Relaxed structures: I41/amd TiO2(112) on Pbam Bi2Al4O9(010)

3 cells of TiO2(112) on 2 of Bi2Al4O9(010), with [11-1] along [001]; the film is strained by +4.0% and −4.2% in the plane and +0.6% along its normal. The learned potential PET-MAD placed the film on the substrate, for up to three pairs of terminations. DFT then relaxed up to 6 Å on each side of the interface, with the rest of the substrate held and the rest of the film rigid, and the same atoms of each slab alone.

The strained slab of I41/amd TiO2(112) alone (96 O and 48 Ti atoms), relaxed in r2SCAN+rVV10:
144
Lattice="5.6766 0 0 0 15.3909 0 0 0 32" pbc="T T F"
O 3.048 0.92 6.881
O 0.21 2.164 6.881
O 3.049 6.051 6.881
O 0.21 7.295 6.881
O 3.048 11.181 6.881
O 0.21 12.425 6.881
Ti 1.514 1.144 7.823
Ti 4.353 1.942 7.823
Ti 1.514 6.274 7.823
Ti 4.353 7.072 7.823
Ti 1.514 11.404 7.823
Ti 4.352 12.202 7.823
O 5.245 0.731 8.757
O 2.406 2.354 8.757
O 5.245 5.861 8.756
O 2.406 7.485 8.757
O 5.245 10.992 8.757
O 2.406 12.615 8.757
O 4.589 3.358 9.203
O 1.753 4.86 9.205
O 4.589 8.488 9.203
O 1.753 9.99 9.205
O 4.589 13.618 9.203
O 1.753 15.121 9.205
Ti 2.875 3.56 10.15
Ti 0.037 4.656 10.152
Ti 2.874 8.691 10.151
Ti 0.037 9.786 10.152
Ti 2.875 13.821 10.151
Ti 0.037 14.916 10.152
O 1.087 3.419 11.087
O 3.927 4.793 11.091
O 1.087 8.55 11.087
O 3.927 9.923 11.091
O 1.087 13.68 11.087
O 3.927 15.054 11.091
O 0.321 0.856 11.528
O 3.163 2.233 11.532
O 0.321 5.987 11.528
O 3.163 7.363 11.531
O 0.321 11.117 11.528
O 3.163 12.493 11.531
Ti 4.237 0.925 12.477
Ti 1.4 2.16 12.478
Ti 4.237 6.056 12.477
Ti 1.4 7.29 12.478
Ti 4.237 11.186 12.477
Ti 1.4 12.421 12.478
O 2.468 0.867 13.424
O 5.312 2.207 13.435
O 2.468 5.997 13.424
O 5.312 7.338 13.435
O 2.468 11.127 13.424
O 5.312 12.468 13.435
O 1.69 3.446 13.868
O 4.535 4.786 13.881
O 1.69 8.576 13.868
O 4.535 9.916 13.881
O 1.69 13.706 13.868
O 4.535 15.046 13.881
Ti 5.602 3.491 14.825
Ti 2.765 4.725 14.826
Ti 5.602 8.621 14.825
Ti 2.765 9.855 14.826
Ti 5.602 13.751 14.825
Ti 2.765 14.986 14.826
O 3.832 3.432 15.771
O 1 4.772 15.783
O 3.832 8.562 15.771
O 1 9.903 15.783
O 3.832 13.692 15.771
O 1 15.033 15.783
O 3.054 0.88 16.216
O 0.223 2.22 16.229
O 3.054 6.011 16.216
O 0.223 7.351 16.229
O 3.054 11.141 16.216
O 0.223 12.481 16.229
Ti 1.29 0.925 17.172
Ti 4.129 2.16 17.174
Ti 1.29 6.056 17.172
Ti 4.129 7.29 17.174
Ti 1.29 11.186 17.172
Ti 4.129 12.421 17.174
O 5.197 0.867 18.119
O 2.365 2.207 18.131
O 5.197 5.997 18.119
O 2.365 7.338 18.131
O 5.197 11.127 18.119
O 2.365 12.468 18.131
O 4.419 3.446 18.564
O 1.588 4.786 18.577
O 4.419 8.576 18.564
O 1.588 9.916 18.577
O 4.419 13.706 18.564
O 1.588 15.046 18.577
Ti 2.654 3.491 19.52
Ti 5.494 4.725 19.522
Ti 2.654 8.621 19.52
Ti 5.494 9.855 19.522
Ti 2.654 13.751 19.52
Ti 5.494 14.986 19.522
O 0.893 3.406 20.451
O 3.736 4.81 20.456
O 0.893 8.536 20.451
O 3.736 9.94 20.456
O 0.893 13.666 20.451
O 3.736 15.07 20.456
O 0.137 0.841 20.914
O 2.975 2.252 20.918
O 0.137 5.971 20.914
O 2.975 7.382 20.918
O 0.137 11.101 20.914
O 2.975 12.513 20.918
Ti 4.035 1.008 21.839
Ti 1.196 2.079 21.84
Ti 4.035 6.138 21.839
Ti 1.196 7.209 21.84
Ti 4.035 11.269 21.839
Ti 1.196 12.339 21.84
O 2.304 0.768 22.766
O 5.144 2.32 22.768
O 2.304 5.898 22.766
O 5.144 7.45 22.768
O 2.304 11.029 22.766
O 5.144 12.58 22.768
O 1.653 3.268 23.251
O 4.49 4.952 23.251
O 1.653 8.398 23.251
O 4.49 10.082 23.251
O 1.653 13.529 23.251
O 4.49 15.212 23.251
Ti 5.392 3.723 24.157
Ti 2.554 4.497 24.157
Ti 5.392 8.853 24.157
Ti 2.554 9.627 24.157
Ti 5.392 13.983 24.157
Ti 2.554 14.757 24.157
O 3.869 3.481 25.109
O 1.028 4.742 25.107
O 3.869 8.611 25.109
O 1.028 9.873 25.107
O 3.869 13.741 25.109
O 1.028 15.003 25.107
